Relaxed point defects in AgCuHgGeS4 (I-4)

Each is one defect in a periodic cell, named by the atoms that it adds and removes. Nearby atoms may have rearranged, and its site needn't be the most stable one. Unless it was free, the lattice is the bulk crystal's, which may come from another functional.

Hg in place of one Ag atom (Ag11Cu12Ge12Hg13S48, charge +1), relaxed in r2SCAN:
96
Lattice="-8.4481 -8.4481 -5.402 8.4481 -8.4481 -5.402 5.6321 -5.6321 10.804" pbc="T T T"
S 1.67 -15.482 -9.439
Hg -0.069 -13.989 -8.03
S 1.439 -18.055 -6.734
S -4.175 -12.419 -6.737
S 1.467 -12.422 -6.71
Cu 0.006 -16.899 -5.384
Ag 2.829 -14.087 -5.376
Cu -5.607 -11.262 -5.396
Cu 0.01 -11.251 -5.397
Cu 5.623 -11.29 -5.419
Ag -2.803 -8.449 -5.394
Ag 2.803 -8.441 -5.393
S 4.466 -18.363 -4.058
S 1.161 -15.442 -4.064
S -1.147 -12.721 -4.081
S 4.477 -12.713 -4.065
S -4.459 -9.814 -4.061
S 1.158 -9.805 -4.065
S -1.144 -7.082 -4.073
S 4.466 -7.081 -4.063
S 6.786 -9.863 -4.035
Hg 2.813 -16.88 -2.687
Ge 0.002 -14.078 -2.703
Ge 5.633 -14.088 -2.713
Hg -2.783 -11.287 -2.691
Hg 2.797 -11.271 -2.705
Ge -5.626 -8.475 -2.695
Ge 0.002 -8.447 -2.698
Ge 5.629 -8.424 -2.694
Hg -2.811 -5.659 -2.72
Hg 2.8 -5.628 -2.678
Hg 8.515 -11.373 -2.628
S 4.233 -20.876 -1.376
S -1.358 -15.234 -1.335
S 4.274 -15.229 -1.334
S 1.353 -12.915 -1.33
S 6.973 -12.933 -1.314
S -1.363 -9.604 -1.334
S 4.282 -9.607 -1.344
S -4.286 -7.298 -1.334
S 1.361 -7.293 -1.327
S 7.005 -7.292 -1.319
S -1.366 -3.983 -1.333
Ag 5.629 -16.89 -0.006
Cu 2.821 -14.065 -0.025
Cu 8.434 -14.108 -0.017
Ag -0.011 -11.262 0.004
Ag 5.616 -11.26 0.022
Ag 11.26 -11.264 -0.001
Cu -2.836 -8.473 -0.017
Cu 2.816 -8.459 -0.021
Ag -0.013 -5.649 0.006
Ag 5.623 -5.63 0.013
Hg 0.006 -0.005 0.012
S 3.951 -18.249 1.305
S 1.669 -15.539 1.307
S 7.288 -15.541 1.338
S -1.668 -12.639 1.324
S 3.965 -12.628 1.338
S 9.583 -12.62 1.309
S 1.664 -9.909 1.323
S 7.292 -9.903 1.336
S -1.677 -7.011 1.319
S 3.975 -7.01 1.322
S 1.678 -4.291 1.305
Hg 11.168 -14.144 2.611
Hg 0.098 -14 2.622
Ge 2.816 -16.89 2.699
Ge 8.444 -16.901 2.703
Hg 5.628 -14.071 2.702
Ge -2.786 -11.251 2.694
Ge 8.448 -11.26 2.705
Ge 2.83 -11.249 2.704
Hg 0.027 -8.43 2.666
Hg 5.639 -8.44 2.703
Ge 2.831 -5.643 2.689
S 4.181 -15.742 4.07
S 9.792 -15.749 4.089
S 1.477 -12.398 4.091
S 7.089 -12.417 4.072
S -1.44 -10.088 4.061
S 4.184 -10.09 4.072
S 9.817 -10.111 4.071
S 1.459 -6.785 4.06
S 4.173 -4.468 4.062
Cu 5.63 -11.265 5.384
Cu 11.247 -11.287 5.393
Cu 0.015 -11.227 5.391
Ag 8.441 -8.457 5.394
Ag 2.808 -8.445 5.398
Cu 5.624 -5.635 5.368
S 1.167 -9.807 6.744
S 6.781 -9.802 6.736
S 4.476 -7.078 6.727
Ge 5.608 -8.456 8.096
S 7.05 -7.295 9.43

Hg in place of one Cu atom (Ag12Cu11Ge12Hg13S48, charge +1), relaxed in r2SCAN:
96
Lattice="-8.4481 -8.4481 -5.402 8.4481 -8.4481 -5.402 5.6321 -5.6321 10.804" pbc="T T T"
S 1.679 -15.544 -9.504
Hg 0.104 -13.966 -8.232
S 1.554 -18.222 -6.888
S -4.188 -12.425 -6.753
S 1.473 -12.416 -6.721
Hg -0.01 -16.883 -5.39
Ag 2.891 -14.047 -5.446
Cu -0.003 -11.282 -5.404
Cu 5.633 -11.271 -5.423
Ag 2.797 -8.5 -5.394
S 4.484 -18.372 -4.078
S -1.146 -12.723 -4.054
S 4.493 -12.698 -4.051
S -4.452 -9.82 -4.122
S 1.145 -9.84 -4.055
S 6.78 -9.795 -4.095
S -1.166 -7.104 -4.055
S 4.435 -7.098 -4.105
S 1.337 -15.338 -3.899
Hg 8.35 -11.381 -2.828
Ge -5.58 -8.452 -2.756
Ge 5.627 -14.096 -2.7
Hg -2.829 -11.262 -2.689
Hg 2.806 -11.276 -2.698
Ge -0.004 -8.465 -2.694
Ge 5.585 -8.45 -2.746
Hg -2.806 -5.628 -2.707
Hg 2.799 -5.637 -2.701
Hg 2.947 -17.002 -2.563
Ge 0.001 -14.028 -2.638
S 6.883 -7.105 -1.482
S 4.269 -20.867 -1.331
S -1.345 -15.23 -1.3
S 4.276 -15.217 -1.29
S 1.36 -12.893 -1.269
S 6.994 -12.949 -1.321
S -1.367 -9.621 -1.329
S 4.275 -9.594 -1.336
S -4.271 -7.311 -1.343
S 1.354 -7.299 -1.335
S -1.358 -3.977 -1.332
Ag 5.568 -11.314 -0.066
Ag 5.646 -16.902 0.007
Cu -2.812 -14.073 0.017
Cu 2.814 -14.074 0.034
Cu 8.443 -14.111 0.008
Ag -0.014 -11.238 0.041
Cu -2.825 -8.47 -0.012
Cu 2.803 -8.46 -0.015
Ag -0.021 -5.652 -0.006
Cu 2.809 -2.824 -0.029
Ag 11.273 -11.328 0.064
Ag 5.573 -5.573 0.086
S 3.95 -18.263 1.296
S 1.66 -15.537 1.34
S 7.288 -15.542 1.348
S 9.587 -12.651 1.348
S -1.651 -12.634 1.345
S 1.67 -9.892 1.347
S -1.678 -7.011 1.33
S 3.948 -7.004 1.331
S 1.668 -4.284 1.298
S 3.973 -12.633 1.362
S 7.112 -10.016 1.494
Ge 2.819 -16.903 2.697
Ge 8.466 -16.893 2.703
Hg 0.006 -14.09 2.715
Hg 5.631 -14.093 2.714
Hg 11.289 -14.094 2.714
Ge -2.802 -11.278 2.707
Ge 2.813 -11.262 2.714
Hg 0.002 -8.447 2.699
Ge 2.805 -5.627 2.705
Ge 8.447 -11.327 2.754
Hg 5.512 -8.364 2.847
S 4.182 -15.764 4.07
S 9.817 -15.739 4.07
S 7.08 -12.456 4.118
S 1.455 -12.424 4.071
S -1.456 -10.102 4.067
S 4.163 -10.133 4.121
S 9.781 -10.112 4.092
S 1.451 -6.788 4.07
S 4.188 -4.488 4.066
Ag -2.814 -14.079 5.387
Ag 2.837 -14.076 5.377
Cu 5.627 -11.293 5.431
Cu 11.246 -11.287 5.391
Cu 0.011 -11.247 5.382
Ag 2.8 -8.439 5.415
Ag 8.438 -8.45 5.435
S 1.156 -9.818 6.739
S 6.774 -9.816 6.736
S 4.475 -7.086 6.73
Ge 5.627 -8.449 8.101
S 6.983 -7.294 9.47

Ag in place of one Hg atom (Ag13Cu12Ge12Hg11S48, charge -1), relaxed in r2SCAN:
96
Lattice="-8.4481 -8.4481 -5.402 8.4481 -8.4481 -5.402 5.6321 -5.6321 10.804" pbc="T T T"
Ag -0.007 -16.861 -10.746
S 1.658 -15.522 -9.443
Ag 0.011 -14.095 -8.096
S 1.436 -12.421 -6.767
S 1.471 -18.051 -6.741
S -4.18 -12.409 -6.743
Ag -2.795 -14.089 -5.451
Ag 2.781 -14.068 -5.454
Ag 2.814 -19.708 -5.403
Cu -0.001 -16.883 -5.438
Cu -0.013 -11.279 -5.439
Cu 5.624 -11.281 -5.395
Ag 2.81 -8.456 -5.39
S 4.474 -18.348 -4.061
S 1.158 -15.451 -4.075
S -1.155 -12.722 -4.078
S 4.462 -12.741 -4.077
S -4.468 -9.831 -4.078
S 1.132 -9.82 -4.083
S 6.773 -9.821 -4.066
S -1.157 -7.077 -4.07
S 4.479 -7.099 -4.067
Hg 2.809 -16.891 -2.689
Ge 0.003 -14.084 -2.713
Ge 5.628 -14.084 -2.701
Hg -2.816 -11.27 -2.723
Hg 2.816 -11.257 -2.715
Hg 8.449 -11.24 -2.7
Ge -5.636 -8.437 -2.737
Ge 0.003 -8.446 -2.708
Ge 5.648 -8.441 -2.671
Hg -2.837 -5.632 -2.698
Hg 2.846 -5.635 -2.701
S 7.004 -7.286 -1.362
S 4.267 -20.859 -1.325
S -1.36 -15.24 -1.341
S 4.288 -15.249 -1.321
S 1.358 -12.923 -1.344
S 6.997 -12.926 -1.339
S -1.356 -9.606 -1.337
S 4.258 -9.623 -1.336
S -4.274 -7.301 -1.339
S 1.359 -7.285 -1.336
S -1.363 -3.971 -1.336
Cu 2.835 -19.696 0.035
Cu -2.811 -14.079 -0.011
Cu 2.813 -14.088 -0.02
Cu 8.454 -14.08 -0.003
Ag -0.001 -11.267 0.004
Ag 5.641 -11.262 0.004
Cu -2.826 -8.462 -0.017
Cu 2.817 -8.447 -0.013
Ag -0.009 -5.633 0.004
Cu 2.805 -2.813 -0.026
Ag 5.623 -16.927 0.059
S 1.642 -15.515 1.331
S 7.305 -15.528 1.335
S -1.663 -12.627 1.337
S 3.971 -12.633 1.325
S 9.607 -12.623 1.334
S 1.663 -9.896 1.333
S 7.307 -9.892 1.324
S -1.669 -7.004 1.328
S 3.974 -6.985 1.316
S 1.658 -4.265 1.327
S 3.982 -18.273 1.378
Ge 2.822 -16.906 2.669
Ge 8.432 -16.902 2.735
Hg 0.005 -14.083 2.714
Hg 5.634 -14.105 2.703
Hg 11.264 -14.081 2.726
Ge -2.815 -11.261 2.71
Ge 2.82 -11.268 2.695
Ge 8.449 -11.26 2.702
Hg -0.013 -8.456 2.711
Hg 5.635 -8.448 2.68
Ge 2.816 -5.632 2.69
S 4.156 -15.732 4.065
S 9.822 -15.732 4.077
S 1.452 -12.399 4.074
S 7.086 -12.424 4.066
S -1.452 -10.112 4.084
S 4.178 -10.1 4.061
S 9.815 -10.122 4.08
S 1.455 -6.787 4.062
S 4.173 -4.48 4.067
Ag 2.804 -14.073 5.4
Cu -0.006 -11.272 5.432
Cu 5.634 -11.259 5.391
Ag 8.448 -8.453 5.4
Ag 2.81 -8.446 5.409
S 1.155 -9.796 6.743
S 6.789 -9.815 6.739
S 4.482 -7.082 6.732
Ge 5.635 -8.444 8.103
S 6.967 -7.274 9.484

One Cu vacancy (Ag12Cu11Ge12Hg12S48, charge -1), relaxed in r2SCAN:
95
Lattice="-8.4481 -8.4481 -5.402 8.4481 -8.4481 -5.402 5.6321 -5.6321 10.804" pbc="T T T"
S 1.669 -15.532 -9.476
Hg -0.05 -14.197 -8.002
S 1.431 -17.923 -6.711
S 1.446 -12.451 -6.741
S -4.172 -12.433 -6.725
Ag -2.768 -14.123 -5.453
Cu -0.011 -11.295 -5.41
Cu 5.621 -11.277 -5.39
Ag 2.804 -8.475 -5.39
Ag 8.437 -8.449 -5.382
Ag 2.76 -14.143 -5.326
S 4.434 -18.346 -4.052
S 1.023 -15.448 -4.082
S 4.456 -12.736 -4.073
S -4.468 -9.823 -4.088
S 1.132 -9.828 -4.06
S 6.764 -9.815 -4.067
S -1.155 -7.076 -4.062
S 4.457 -7.08 -4.086
S -1.175 -12.712 -4.047
Hg 2.697 -16.836 -2.782
Ge 0.014 -14.068 -2.684
Ge 5.626 -14.074 -2.69
Hg -2.825 -11.272 -2.693
Hg 2.827 -11.259 -2.678
Ge -5.634 -8.47 -2.712
Ge -0.007 -8.449 -2.691
Ge 5.628 -8.422 -2.703
Hg -2.834 -5.636 -2.684
Hg 2.815 -5.635 -2.7
Hg 8.496 -11.156 -2.606
S 4.257 -15.254 -1.351
S 4.266 -20.873 -1.327
S -1.37 -15.218 -1.327
S 1.358 -12.901 -1.306
S 6.984 -12.9 -1.343
S -1.379 -9.591 -1.317
S 4.266 -9.599 -1.336
S 6.995 -7.405 -1.296
S -4.282 -7.285 -1.34
S 1.358 -7.292 -1.321
S -1.368 -3.972 -1.331
Cu 2.823 -19.702 -0.001
Ag 5.609 -16.897 0.004
Cu 2.817 -14.094 -0.009
Cu 8.432 -14.074 -0.018
Ag -0.017 -11.248 0.02
Ag 11.174 -11.201 -0.045
Cu -2.855 -8.453 0.015
Cu 2.844 -8.42 0.015
Ag -0.008 -5.629 0.016
Cu 2.799 -2.84 -0.004
Ag 5.67 -11.209 0.062
S 1.659 -15.54 1.336
S 7.284 -15.535 1.325
S -1.684 -12.622 1.333
S 3.974 -12.619 1.318
S 9.593 -12.636 1.342
S 1.668 -9.886 1.333
S 7.406 -9.895 1.309
S -1.676 -6.996 1.335
S 3.99 -18.279 1.359
S 3.998 -6.981 1.361
S 1.634 -4.26 1.36
Hg 5.749 -8.502 2.614
Ge 2.817 -16.914 2.699
Ge 8.426 -16.914 2.699
Hg -0.008 -14.075 2.695
Hg 5.623 -14.083 2.697
Hg 11.237 -14.08 2.702
Ge -2.841 -11.252 2.702
Ge 2.832 -11.251 2.696
Ge 8.425 -11.269 2.711
Hg -0.006 -8.442 2.704
Ge 2.817 -5.624 2.703
S 4.189 -10.082 4.049
S 9.794 -15.764 4.071
S 4.173 -15.748 4.068
S 1.465 -12.415 4.058
S 7.076 -12.445 4.083
S -1.465 -10.105 4.068
S 9.804 -10.118 4.075
S 1.452 -6.785 4.07
S 4.139 -4.451 4.095
Ag 2.823 -14.073 5.4
Cu -0.007 -11.275 5.382
Cu 5.622 -11.259 5.388
Ag 2.811 -8.449 5.402
Ag 8.437 -8.444 5.386
Cu 5.612 -5.625 5.384
S 1.145 -9.814 6.723
S 6.78 -9.812 6.735
S 4.47 -7.078 6.739
Ge 5.626 -8.447 8.103
S 6.988 -7.292 9.473
